Relaxed structures: P63/mmc LaSeF(0001) on F-43m InP(111)B

4 cells of LaSeF(0001) on 4 of InP(111)B, with [2-1-10] along [10-1]; the film is strained by −1.0% and −1.0% in the plane and +0.8% along its normal. The learned potential PET-MAD placed the film on the substrate, for up to three pairs of terminations. DFT then relaxed up to 6 Å on each side of the interface, with the rest of the substrate held and the rest of the film rigid, and the same atoms of each slab alone.

The interface (20 F, 28 In, 20 La, 28 P and 20 Se atoms), relaxed in r2SCAN+rVV10:
116
Lattice="8.3241 0 0 -4.162 7.2089 0 0 0 57.6" pbc="T T F"
In 4.173 2.575 6.749
In -2.222 5.916 6.748
In 2.248 5.921 6.747
P 0.015 0.289 6.865
P -1.818 3.456 6.864
P 1.844 3.461 6.861
P 0.013 7.205 6.933
In 0.009 0.018 9.453
In -2.058 3.595 9.453
In 2.071 3.595 9.45
In 0.01 7.208 9.543
P 2.083 1.206 10.341
P 6.259 1.204 10.341
P 0.007 4.796 10.341
P 4.169 4.805 10.322
In 2.081 1.202 12.881
In 6.243 1.202 12.881
In 0 4.806 12.881
In 4.162 4.806 12.881
P 0 2.403 13.731
P 4.162 2.403 13.731
P -2.081 6.007 13.731
P 2.081 6.007 13.731
In 0 2.403 16.279
In 4.162 2.403 16.279
In -2.081 6.007 16.279
In 2.081 6.007 16.279
P 0 0 17.129
P 4.162 0 17.129
P -2.081 3.604 17.129
P 2.081 3.604 17.129
In 0 0 19.678
In 4.162 0 19.678
In -2.081 3.604 19.678
In 2.081 3.604 19.678
P 2.081 1.202 20.527
P 6.243 1.202 20.527
P 0 4.806 20.527
P 4.162 4.806 20.527
In 2.081 1.202 23.076
In 6.243 1.202 23.076
In 0 4.806 23.076
In 4.162 4.806 23.076
P 4.156 2.402 23.912
P -2.078 5.996 23.903
P 2.076 6.006 23.894
P 0.016 2.413 23.971
In -2.116 5.864 26.432
In 2.021 6.02 26.42
In -0.102 2.376 26.548
In 4.199 2.37 26.452
P 4.145 7.129 27.343
P 2.114 3.64 27.392
P -0.069 7.162 27.407
P 6.19 3.548 27.535
F 3.859 2.212 29.545
La 1.912 0.687 29.598
La 6.073 1.197 29.561
F -0.05 1.936 29.577
In 2.872 4.241 29.772
Se 3.8 6.286 31.12
Se -0.219 6.675 31.484
Se 1.768 2.942 31.711
Se 6.003 3.021 31.777
F 1.673 0.559 33.468
F 6.045 0.539 33.592
La 3.907 1.786 33.602
La -2.347 5.396 33.578
La 1.792 5.406 33.641
F -0.263 4.262 33.699
F 3.872 4.255 33.654
La -0.319 1.872 33.756
Se 1.798 3.015 35.715
Se 5.96 3.015 35.715
Se -0.283 6.619 35.715
Se 3.879 6.619 35.715
La 1.798 0.612 37.779
La 5.96 0.612 37.779
F -0.283 1.813 37.779
F 3.879 1.813 37.779
La -0.283 4.216 37.779
La 3.879 4.216 37.779
F -2.365 5.418 37.779
F 1.798 5.418 37.779
Se 1.798 3.015 39.843
Se 5.96 3.015 39.843
Se -0.283 6.619 39.843
Se 3.879 6.619 39.843
F 1.798 0.612 41.906
F 5.96 0.612 41.906
La -0.283 1.813 41.906
La 3.879 1.813 41.906
F -0.283 4.216 41.906
F 3.879 4.216 41.906
La -2.365 5.418 41.906
La 1.798 5.418 41.906
Se 1.798 3.015 43.97
Se 5.96 3.015 43.97
Se -0.283 6.619 43.97
Se 3.879 6.619 43.97
La 1.801 0.603 46.036
La 5.963 0.603 46.036
F -0.281 1.837 46.02
F 3.882 1.837 46.02
La -0.28 4.226 46.048
La 3.882 4.226 46.048
F -2.361 5.395 46.048
F 1.8 5.395 46.048
Se 1.798 2.992 48.135
Se 5.96 2.992 48.135
Se -0.287 6.607 48.07
Se 3.875 6.607 48.07
La -0.281 1.575 49.744
La 3.881 1.575 49.744
F 1.803 1.269 50.878
F 5.965 1.269 50.878

The strained slab of P63/mmc LaSeF(0001) alone (20 F, 20 La and 20 Se atoms), relaxed in r2SCAN+rVV10:
60
Lattice="8.3241 0 0 -4.162 7.2089 0 0 0 35.84" pbc="T T F"
F -0.284 1.098 6.854
F 3.878 1.1 6.855
La 1.796 0.827 8.009
La 5.958 0.827 8.009
Se -0.284 6.63 9.618
Se 3.878 6.63 9.619
Se 1.797 3.026 9.679
Se 5.959 3.026 9.679
F 1.796 0.582 11.722
F 5.958 0.582 11.721
La -0.285 1.822 11.734
La 3.877 1.822 11.734
F -0.285 4.233 11.716
F 3.877 4.233 11.716
La -2.366 5.402 11.736
La 1.796 5.402 11.735
Se 1.795 3.007 13.793
Se 5.957 3.007 13.793
Se -0.286 6.612 13.793
Se 3.876 6.612 13.793
La 1.795 0.604 15.857
La 5.957 0.604 15.857
F -0.286 1.805 15.857
F 3.876 1.805 15.857
La -0.286 4.208 15.857
La 3.876 4.208 15.857
F -2.367 5.41 15.857
F 1.795 5.41 15.857
Se 1.795 3.007 17.921
Se 5.957 3.007 17.921
Se -0.286 6.612 17.921
Se 3.876 6.612 17.921
F 1.795 0.604 19.985
F 5.957 0.604 19.985
La -0.286 1.805 19.985
La 3.876 1.805 19.985
F -0.286 4.208 19.985
F 3.876 4.208 19.985
La -2.367 5.41 19.985
La 1.795 5.41 19.985
Se 1.795 3.007 22.048
Se 5.957 3.007 22.048
Se -0.286 6.612 22.048
Se 3.876 6.612 22.048
La 1.798 0.595 24.114
La 5.96 0.595 24.114
F -0.283 1.829 24.098
F 3.879 1.829 24.098
La -0.283 4.218 24.126
La 3.879 4.218 24.126
F -2.364 5.387 24.126
F 1.798 5.387 24.126
Se -0.289 6.599 26.148
Se 3.873 6.599 26.148
Se 1.796 2.984 26.213
Se 5.958 2.984 26.213
La -0.284 1.567 27.822
La 3.878 1.567 27.822
F 1.8 1.261 28.956
F 5.962 1.261 28.956

The interface (20 F, 28 In, 20 La, 28 P and 20 Se atoms), relaxed in r2SCAN+rVV10:
116
Lattice="8.3241 0 0 -4.162 7.2089 0 0 0 57.6" pbc="T T F"
P -2.079 6.01 6.588
In -2.077 3.839 8.157
In -3.952 7.098 8.163
In -0.203 7.091 8.164
P 6.247 1.202 8.746
In 2.088 3.614 9.047
P 2.087 1.191 9.337
P -0.014 4.817 9.337
P 4.189 4.822 9.338
In 6.242 1.203 11.526
In 2.081 1.203 11.863
In 0.002 4.806 11.862
In 4.161 4.806 11.864
P 0 2.403 12.623
P 4.162 2.403 12.623
P -2.081 6.007 12.623
P 2.081 6.007 12.623
In 0 2.403 15.171
In 4.162 2.403 15.171
In -2.081 6.007 15.171
In 2.081 6.007 15.171
P 0 0 16.021
P 4.162 0 16.021
P -2.081 3.604 16.021
P 2.081 3.604 16.021
In 0 0 18.57
In 4.162 0 18.57
In -2.081 3.604 18.57
In 2.081 3.604 18.57
P 2.081 1.202 19.419
P 6.243 1.202 19.419
P 0 4.806 19.419
P 4.162 4.806 19.419
In 2.081 1.202 21.968
In 6.243 1.202 21.968
In 0 4.806 21.968
In 4.162 4.806 21.968
P 0 2.403 22.817
P 4.162 2.403 22.817
P -2.081 6.007 22.817
P 2.081 6.007 22.817
In -2.07 5.999 25.293
In 0.006 2.393 25.407
In 4.127 2.421 25.393
In 2.089 6.003 25.407
P -2.092 3.642 26.169
P -4.097 7.168 26.215
P -0.041 7.196 26.167
P 2.06 3.613 26.42
P 6.207 1.211 28.673
In -2.16 3.776 28.746
In -0.199 7.175 28.744
In -4.035 7.128 28.788
In 2.214 3.518 29.021
P 2.039 1.165 30.102
P 4.166 4.847 30.099
Se 0.038 4.769 30.33
Se 6.25 1.185 31.039
F 2.122 3.57 32.4
F -2.086 3.679 32.596
La -2.079 5.993 32.568
F -4.08 7.149 32.588
F -0.077 7.156 32.596
La 0.015 2.391 32.717
La 4.174 2.383 32.726
La 2.088 5.982 32.717
Se 2.087 1.188 34.688
Se 6.25 1.185 34.72
Se 0.014 4.785 34.685
Se 4.165 4.788 34.688
F 0.008 2.386 36.782
F 4.17 2.386 36.782
La 2.089 3.587 36.782
La 6.251 3.587 36.782
F -2.073 5.99 36.782
F 2.089 5.99 36.782
La 0.008 7.192 36.782
La 4.17 7.192 36.782
Se 2.089 1.184 38.845
Se 6.251 1.184 38.845
Se 0.008 4.789 38.845
Se 4.17 4.789 38.845
La 0.008 2.386 40.909
La 4.17 2.386 40.909
F 2.089 3.587 40.909
F 6.251 3.587 40.909
La -2.073 5.99 40.909
La 2.089 5.99 40.909
F 0.008 7.192 40.909
F 4.17 7.192 40.909
Se 2.089 1.184 42.973
Se 6.251 1.184 42.973
Se 0.008 4.789 42.973
Se 4.17 4.789 42.973
F 0.008 2.386 45.037
F 4.17 2.386 45.037
La 2.089 3.587 45.037
La 6.251 3.587 45.037
F -2.073 5.99 45.037
F 2.089 5.99 45.037
La 0.008 7.192 45.037
La 4.17 7.192 45.037
Se 2.159 1.141 47.085
Se 6.172 1.227 47.117
Se 4.24 4.745 47.085
Se -0.071 4.831 47.117
La 0.094 2.336 48.95
La 2.175 5.941 48.95
F 8.241 0.035 49.047
F 1.997 3.64 49.047
La 4.076 2.44 49.428
La -2.167 6.044 49.428
F -1.817 3.447 49.742
F 0.264 7.051 49.742
Se 1.926 1.279 51.019
Se 4.007 4.883 51.019

The strained slab of P63/mmc LaSeF(0001) alone (20 F, 20 La and 20 Se atoms), relaxed in r2SCAN+rVV10:
60
Lattice="8.3241 0 0 -4.162 7.2089 0 0 0 33.6" pbc="T T F"
Se 6.1 1.265 6.688
Se -0.142 4.87 6.689
F 2.321 3.444 7.986
F -3.921 7.05 7.985
La -0.103 2.444 8.329
La 1.979 6.048 8.329
F 4.057 0.042 8.634
F 6.137 3.647 8.635
La 4.238 2.34 8.729
La -2.004 5.945 8.729
Se 6.307 1.146 10.616
Se 1.993 1.234 10.579
Se 0.064 4.751 10.616
Se 4.074 4.838 10.578
F -0.004 2.387 12.674
F 4.158 2.387 12.674
La 2.077 3.589 12.674
La 6.239 3.589 12.674
F -2.085 5.992 12.674
F 2.077 5.992 12.674
La -0.004 7.193 12.674
La 4.158 7.193 12.674
Se 2.077 1.186 14.738
Se 6.239 1.186 14.738
Se -0.004 4.79 14.738
Se 4.158 4.79 14.738
La -0.004 2.387 16.802
La 4.158 2.387 16.802
F 2.077 3.589 16.802
F 6.239 3.589 16.802
La -2.085 5.992 16.802
La 2.077 5.992 16.802
F -0.004 7.193 16.802
F 4.158 7.193 16.802
Se 2.077 1.186 18.865
Se 6.239 1.186 18.865
Se -0.004 4.79 18.865
Se 4.158 4.79 18.865
F -0.004 2.387 20.929
F 4.158 2.387 20.929
La 2.077 3.589 20.929
La 6.239 3.589 20.929
F -2.085 5.992 20.929
F 2.077 5.992 20.929
La -0.004 7.193 20.929
La 4.158 7.193 20.929
Se 2.147 1.142 22.977
Se 6.16 1.228 23.01
Se 4.228 4.747 22.977
Se -0.083 4.833 23.01
La 0.082 2.337 24.842
La 2.163 5.942 24.842
F 8.229 0.037 24.939
F 1.986 3.641 24.939
La 4.064 2.441 25.32
La -2.179 6.046 25.32
F -1.829 3.448 25.635
F 0.252 7.053 25.635
Se 1.914 1.28 26.911
Se 3.995 4.885 26.911

The interface (20 F, 28 In, 20 La, 28 P and 20 Se atoms), relaxed in r2SCAN+rVV10:
116
Lattice="8.3241 0 0 -4.162 7.2089 0 0 0 57.6" pbc="T T F"
In 4.173 2.575 7.215
In -2.222 5.916 7.214
In 2.248 5.921 7.213
P 0.015 0.289 7.33
P -1.818 3.456 7.329
P 1.844 3.461 7.326
P 0.013 7.205 7.398
In 0.009 0.018 9.918
In -2.058 3.595 9.918
In 2.071 3.595 9.915
In 0.01 7.208 10.008
P 2.083 1.206 10.806
P 6.259 1.204 10.807
P 0.007 4.796 10.806
P 4.169 4.805 10.787
In 2.081 1.202 13.346
In 6.243 1.202 13.346
In 0 4.806 13.346
In 4.162 4.806 13.346
P 0 2.403 14.196
P 4.162 2.403 14.196
P -2.081 6.007 14.196
P 2.081 6.007 14.196
In 0 2.403 16.745
In 4.162 2.403 16.745
In -2.081 6.007 16.745
In 2.081 6.007 16.745
P 0 0 17.594
P 4.162 0 17.594
P -2.081 3.604 17.594
P 2.081 3.604 17.594
In 0 0 20.143
In 4.162 0 20.143
In -2.081 3.604 20.143
In 2.081 3.604 20.143
P 2.081 1.202 20.993
P 6.243 1.202 20.993
P 0 4.806 20.993
P 4.162 4.806 20.993
In 2.081 1.202 23.541
In 6.243 1.202 23.541
In 0 4.806 23.541
In 4.162 4.806 23.541
P 4.177 2.394 24.321
P -0.01 2.389 24.402
P -2.088 6.012 24.442
P 2.088 6.023 24.402
In 4.24 2.357 26.833
In -0.017 2.214 26.964
In -2.226 6.09 27.021
In 2.235 6.113 26.963
P 2.096 3.593 27.437
P -2.047 3.612 27.721
P 0.01 7.175 27.721
P 8.316 0.003 28.233
In 2.625 3.31 29.805
Se 4.205 0.037 30.088
Se 6.247 3.564 30.09
F 0.208 2.207 31.772
F 2.364 5.943 31.771
La 6.372 1.139 31.988
La 0.087 4.767 32.011
F -2.05 6.003 31.984
La 2.303 1.121 32.289
F 4.342 2.31 32.26
La 4.354 4.672 32.287
Se -1.834 3.511 34.138
Se 2.18 3.56 34.144
Se -4.038 7.149 34.145
Se 0.214 7.06 34.138
F 2.253 1.115 36.229
F 6.415 1.115 36.229
La 0.172 2.316 36.229
La 4.334 2.316 36.229
F 0.172 4.719 36.229
F 4.334 4.719 36.229
La -1.909 5.92 36.229
La 2.253 5.92 36.229
Se -1.909 3.518 38.293
Se 2.253 3.518 38.293
Se -3.99 7.122 38.293
Se 0.172 7.122 38.293
La 2.253 1.115 40.356
La 6.415 1.115 40.356
F 0.172 2.316 40.356
F 4.334 2.316 40.356
La 0.172 4.719 40.356
La 4.334 4.719 40.356
F -1.909 5.92 40.356
F 2.253 5.92 40.356
Se -1.909 3.518 42.42
Se 2.253 3.518 42.42
Se -3.99 7.122 42.42
Se 0.172 7.122 42.42
F 2.253 1.115 44.484
F 6.415 1.115 44.484
La 0.172 2.316 44.484
La 4.334 2.316 44.484
F 0.172 4.719 44.484
F 4.334 4.719 44.484
La -1.909 5.92 44.484
La 2.253 5.92 44.484
Se 2.323 3.474 46.532
Se -3.92 7.078 46.532
Se -1.988 3.56 46.565
Se 0.093 7.165 46.565
La 6.501 1.065 48.397
La 0.258 4.669 48.397
F 0.08 2.368 48.494
F 2.161 5.973 48.494
La 2.159 1.169 48.875
La 4.24 4.773 48.875
F 4.59 2.175 49.19
F -1.653 5.78 49.19
Se 0.009 0.007 50.466
Se 2.09 3.612 50.466
